Relaxed structures: amorphous Ni41B34Co25

A learned potential made each cell by melting and quenching, and DFT then relaxed it at 0 K.

A cell of the glass, with its volume free (B33Co25Ni40), relaxed in r2SCAN:
98
Lattice="9.5573 0 0 0 9.5573 0 0 0 9.5573" pbc="T T T"
Co 5.333 2.173 0.077
B 3.206 3.04 0.133
Ni 6.943 4.111 0.202
Ni 5.541 7.83 0.192
B 3.525 8.414 0.242
B 5.616 5.897 0.29
B 4.897 0.185 0.657
B 9.408 7.097 0.678
Ni 9.433 3.422 0.82
Ni 3.076 1.152 0.948
Ni 0.591 0.971 1.065
B 1.744 2.82 1.062
Ni 7.437 6.463 1.086
Ni 3.702 6.566 1.142
Ni 7.509 1.748 1.223
B 3.089 4.645 1.171
Co 8.453 8.761 1.308
B 8.998 5.28 1.427
Ni 1.37 5.801 1.35
Co 1.629 8.243 1.476
B 6.492 9.26 1.483
B 6.078 3.119 1.852
Co 4.01 3.152 1.986
Ni 5.471 5.097 2.016
Co 3.913 8.831 2.219
Ni 5.483 1.199 2.399
Co 7.683 4.208 2.583
Ni 6.033 7.666 2.608
B 2.187 0.346 2.717
Co 9.298 6.891 2.805
Ni 9.035 2.081 2.908
Co 1.855 2.367 2.973
B 7.09 6.042 3.069
B 1.823 6.696 3.107
Co 0.451 4.467 3.214
Co 3.137 5.19 3.18
B 3.947 7.095 3.237
Co 0.245 9.367 3.199
Ni 7.396 0.042 3.277
B 7.085 2.198 3.27
Ni 3.69 1.165 3.832
B 3.515 3.212 3.887
Ni 5.601 3.488 3.911
Ni 2.344 8.361 4.069
B 8.4 5.417 4.158
Ni 5.392 6.003 4.207
B 0.404 2.719 4.481
Ni 7.58 7.386 4.477
Ni 4.882 8.569 4.514
Ni 6.142 1.275 4.946
Co 7.933 3.332 4.855
Ni 0.998 6.223 4.936
Ni 8.729 1.041 4.994
B 3.998 4.623 4.961
Co 1.988 3.812 5.088
Ni 1.552 1.093 5.167
B 0.021 4.415 5.234
Co 0.073 8.41 5.331
Ni 3.436 6.543 5.431
Co 4.23 2.777 5.761
B 6.264 3.063 5.962
Ni 3.671 0.51 6.095
Ni 8.141 5.643 6.153
Ni 5.536 4.89 6.339
Ni 5.981 7.271 6.258
B 8.139 7.547 6.441
B 4.128 8.141 6.42
B 5.505 9.313 6.364
B 7.733 1.906 6.468
Ni 0.144 2.674 6.543
Co 2.066 8.3 6.623
Ni 7.444 9.351 6.575
B 2.266 2.656 6.675
B 2.141 6.294 6.946
B 0.256 6.916 6.93
Ni 3.228 4.573 7.053
Co 0.762 4.937 7.052
B 2.004 0.927 7.169
Ni 0.158 0.158 7.394
Ni 5.971 1.563 7.353
Ni 7.483 3.73 7.453
B 5.259 3.396 7.624
B 6.335 8.202 7.942
Co 3.649 2.117 7.993
Ni 3.819 6.893 8.033
Ni 6.585 6.084 8.211
Co 4.481 9.335 8.216
B 9.436 3.609 8.365
Ni 8.394 7.808 8.432
Co 8.423 1.774 8.57
Co 1.317 2.197 8.651
Co 1.268 7.041 8.675
Ni 2.073 9.356 8.813
Co 8.948 5.44 8.948
Ni 6.814 0.154 9.126
Co 1.92 4.481 9.08
Co 4.479 4.498 9.122
B 0.265 8.868 9.405

A cell of the glass, with its volume free (B35Co25Ni42), relaxed in r2SCAN:
102
Lattice="9.677 0 0 0 9.677 0 0 0 9.677" pbc="T T T"
Co 6.583 0.72 0.119
B 0.985 5 0.11
Ni 3.202 2.632 0.286
Co 6.451 4.768 0.252
B 9.461 8.512 0.422
Ni 4.991 6.697 0.456
Co 7.51 6.974 0.565
B 4.661 3.843 0.725
Co 9.144 3.323 0.795
Ni 1.742 8.659 0.755
B 9.036 5.461 0.902
B 3.012 0.677 1.023
B 1.589 3.583 1.015
B 8.289 1.44 1.092
B 3.258 7.32 1.227
Ni 1.206 1.627 1.331
Ni 3.049 5.143 1.266
Co 6.871 2.805 1.387
Co 8.242 9.22 1.646
Ni 5.927 8.648 1.744
Ni 4.785 1.566 1.852
B 6.188 6.003 1.9
B 6.795 0.908 2.124
Ni 9.488 7.134 2.054
Ni 0.722 4.838 2.39
Co 7.773 4.875 2.376
Co 3.685 8.88 2.421
Co 5.313 4.214 2.492
Co 2.846 3.375 2.749
Ni 8.843 1.623 2.947
Ni 4.454 6.511 2.898
Ni 2.111 7.192 2.895
Ni 0.715 9.335 2.89
Ni 2.646 1.133 3.131
B 0.876 2.783 3.085
B 2.671 5.305 3.377
Co 6.878 7.085 3.406
B 8.676 8.267 3.468
Co 6.584 2.443 3.652
B 4.539 2.606 3.693
B 5.283 8.272 3.691
Ni 7.041 9.541 3.787
B 1.114 5.983 4.046
B 2.356 9.06 3.992
Ni 8.796 3.628 4.199
Ni 8.893 6.211 4.204
Ni 4.779 0.609 4.287
B 9.258 0.053 4.482
Ni 4.127 4.509 4.531
Ni 1.424 4.076 4.696
Co 6.58 4.726 4.696
B 5.34 6.542 4.693
Ni 0.831 1.59 4.761
Co 3.726 8.043 4.933
Ni 0.946 8.037 4.989
Co 3.168 2.376 5.131
Ni 8.036 1.393 5.359
Ni 2.554 6.133 5.489
B 7.035 6.515 5.464
Ni 8.26 8.261 5.466
B 0.556 6.051 5.732
B 6.22 0.579 5.771
Co 5.647 2.506 5.782
B 7.615 3.319 5.814
Co 5.939 8.25 5.753
Ni 2.468 0.236 5.962
B 4.457 0.049 6.147
Ni 8.473 5.198 6.236
Co 4.934 5.705 6.465
Ni 9.617 3.036 6.6
B 1.717 2.014 6.745
Co 2.739 3.943 6.756
B 7.566 9.599 6.79
Ni 0.047 0.248 6.855
B 4.68 3.632 7.079
Ni 9.521 7.339 7.115
Ni 2.153 7.984 7.342
Ni 3.75 1.829 7.4
Co 6.604 4.226 7.373
B 3.067 6.064 7.398
Ni 1.12 5.375 7.539
Co 7.157 6.816 7.481
Ni 7.502 1.826 7.62
B 3.605 9.385 7.689
Ni 5.673 0.034 7.762
Co 4.569 7.503 7.816
B 5.777 5.893 8.44
B 9.02 2.781 8.474
B 0.608 8.753 8.512
Ni 2.068 0.593 8.627
Ni 1.262 3.116 8.639
Ni 4.142 4.791 8.646
Ni 8.645 4.834 8.631
Co 8.004 8.738 8.569
Ni 5.425 2.696 8.909
B 7.405 3.171 9.118
B 4.281 1.084 9.238
Ni 2.491 6.586 9.228
Ni 9.371 0.919 9.275
Co 0.166 6.808 9.323
B 6.114 8.278 9.29
Co 4.137 8.907 9.665

A cell of the glass, with its volume free (B33Co25Ni40), relaxed in r2SCAN:
98
Lattice="9.5768 0 0 0 9.5768 0 0 0 9.5768" pbc="T T T"
Ni 6.503 6.07 0.34
B 0.267 4.168 0.645
Ni 2.7 7.137 0.74
Ni 3.74 2.398 0.847
Co 6.719 1.277 0.869
B 4.877 7.089 0.947
Ni 7.758 8.24 0.91
Ni 0.996 1.712 1.037
Co 8.134 3.136 1.047
Ni 2.838 9.552 1.157
Ni 0.594 8.289 1.276
Ni 5.507 8.896 1.449
Co 8.831 5.879 1.562
Co 5.77 3.447 1.687
Ni 4.242 5.399 1.681
Ni 1.699 5.082 1.83
B 2.019 3.12 1.868
Ni 8.75 0.61 2.101
B 2.98 1.568 2.429
B 2.111 8.065 2.629
Ni 4.977 1.322 2.736
Ni 6.43 6.779 2.7
Ni 4.027 7.568 2.731
Ni 0.143 3.516 2.756
B 8.622 7.888 2.751
Ni 3.462 3.589 3.036
Co 7.446 4.46 3.032
B 5.504 4.906 3.125
B 2.67 6.145 3.098
Ni 7.303 2.005 3.303
Ni 0.68 6.713 3.314
B 8.204 6.191 3.491
B 5.154 9.102 3.466
Ni 7.119 9.11 3.516
Co 0.621 9.141 3.618
B 9.28 1.666 3.832
Co 1.69 2.022 3.755
Co 3.137 9.539 3.81
B 3.707 1.929 4.276
Ni 5.412 3.209 4.271
B 8.447 3.26 4.279
Ni 4.083 5.492 4.342
Ni 1.669 4.809 4.403
Co 2.523 7.301 4.794
Co 8.647 7.526 4.875
Co 4.897 7.806 4.911
Ni 6.361 5.6 4.985
B 0.743 0.857 5.115
Co 8.823 5.024 5.185
Ni 5.101 0.786 5.32
Co 8.373 0.633 5.445
B 0.842 6.347 5.508
Co 3.209 3.403 5.601
Co 0.206 2.743 5.736
Ni 6.836 8.429 5.848
Co 2.541 1.099 5.887
Ni 7.223 3.015 5.865
B 5.437 4.013 6.005
Co 0.895 8.544 5.998
B 3.423 8.88 6.016
B 7.443 6.551 6.312
B 3.889 7.23 6.525
Co 4.094 5.28 6.743
B 5.679 6.778 6.766
Ni 1.289 4.653 6.924
B 8.584 8.774 6.932
B 1.769 2.714 7.002
B 8.48 1.938 7.067
B 8.608 3.998 7.068
B 4.03 0.718 7.168
Ni 9.18 6.418 7.15
Ni 0.568 0.829 7.332
Ni 4.914 2.568 7.34
Co 2.092 6.888 7.256
Co 6.926 0.629 7.445
Ni 6.538 5.021 7.395
Ni 5.068 8.638 7.406
B 3.127 3.715 7.657
Co 7.274 7.69 8.096
Co 2.733 8.888 8.21
Ni 2.623 1.695 8.384
Co 7.256 2.763 8.369
B 2.835 5.396 8.449
Co 0.142 2.888 8.461
Ni 0.251 8.266 8.464
Ni 4.403 6.706 8.601
Ni 8.405 4.864 8.906
Ni 4.808 0.73 9.046
Ni 4.587 4.336 9.056
Ni 0.943 5.958 9.228
B 6.481 9.175 9.186
B 1.277 0.221 9.301
Co 8.676 0.802 9.256
B 8.624 6.833 9.329
B 5.524 2.606 9.399
Ni 2.116 3.832 9.437
B 6.586 4.173 9.536
B 4.164 8.445 9.568

A cell of the glass, with its volume free (B35Co25Ni42), relaxed in r2SCAN:
102
Lattice="9.689 0 0 0 9.689 0 0 0 9.689" pbc="T T T"
Ni 6.202 3.847 0.024
Co 6.96 1.545 0.052
Co 3.897 2.592 0.099
Ni 0.158 9.343 0.209
Ni 8.855 7.137 0.449
Co 3.564 0.105 0.518
Ni 9.504 3.237 0.454
Ni 6.872 8.723 0.904
B 8.283 0.696 1.141
B 5.459 0.755 1.064
Ni 6.457 6.146 1.065
Ni 1.123 5.651 1.152
B 4.418 6.256 1.161
B 1.786 9.393 1.26
B 5.865 2.531 1.511
Ni 2.921 7.575 1.53
B 2.406 1.435 1.57
Co 2.131 3.482 1.604
Ni 4.704 4.337 1.813
B 8.732 8.846 1.827
B 6.745 4.167 1.968
Ni 8.63 4.866 1.994
Ni 0.4 1.171 2.053
B 2.974 5.54 2.054
Ni 7.893 2.465 2.274
Co 4.214 1.786 2.36
Ni 0.734 8.062 2.369
B 6.248 7.595 2.514
Ni 4.923 9.057 2.457
B 0.125 3.11 2.64
B 0.213 6.182 2.791
Ni 8.16 7.258 2.884
Co 7.365 0.163 3.003
Co 2.583 9.595 3.047
Co 4.562 6.741 3.153
Ni 6.567 5.58 3.426
Ni 2.059 2.176 3.615
Co 5.941 3.258 3.652
Co 1.056 4.517 3.654
Ni 3.549 4.646 3.797
Ni 2.242 6.672 3.754
Co 5.427 0.953 4.228
B 7.276 1.853 4.151
B 4.122 2.662 4.174
Ni 9.252 1.741 4.342
Ni 8.349 4 4.327
B 1.484 8.339 4.31
Co 9.19 8.955 4.309
Ni 6.389 8.167 4.476
Ni 3.886 8.565 4.71
Ni 9.613 6.476 4.757
B 7.565 6.42 4.9
B 2.79 3.439 5.083
B 6.528 4.579 5.208
B 3.711 6.394 5.203
Ni 1.469 0.316 5.348
Ni 5.62 6.236 5.642
Co 7.504 0.39 5.689
Co 3.325 1.671 5.748
B 0.169 4.704 5.703
Ni 1.088 2.884 5.777
Ni 4.637 3.901 5.835
Ni 6.888 2.727 5.934
Co 2.139 5.141 5.867
B 0.551 8.114 5.903
B 8.83 3.281 6.261
Co 2.398 7.561 6.279
B 9.279 9.517 6.303
Co 5.231 0.513 6.382
Ni 8.114 7.714 6.363
Co 8.104 5.221 6.511
B 3.251 9.381 6.477
Ni 4.752 8.005 6.976
B 6.572 8.845 7.091
Ni 9.474 1.549 7.226
B 1.761 1.566 7.159
Ni 0.485 6.424 7.176
Ni 3.858 5.84 7.441
Ni 6.13 4.788 7.531
B 6.847 1.138 7.565
Co 1.205 9.252 7.621
Co 2.814 3.387 7.665
Co 5.268 2.426 7.773
Ni 0.359 4.075 7.818
Co 3.437 0.962 8.031
Ni 7.855 2.969 8.1
B 1.947 5.362 8.116
B 8.463 6.648 8.127
B 3.163 8.6 8.148
Co 8.178 9.431 8.185
Ni 6.625 7.165 8.391
B 4.534 4.156 8.503
B 9.677 7.906 8.514
Ni 5.556 9.6 8.747
Co 1.88 7.278 9
Ni 8.164 5.073 9.173
B 5.236 5.702 9.163
B 9.011 1.469 9.262
Ni 1.474 1.73 9.291
Ni 4.407 7.526 9.346
B 1.582 3.917 9.395
Co 3.207 5.103 9.675
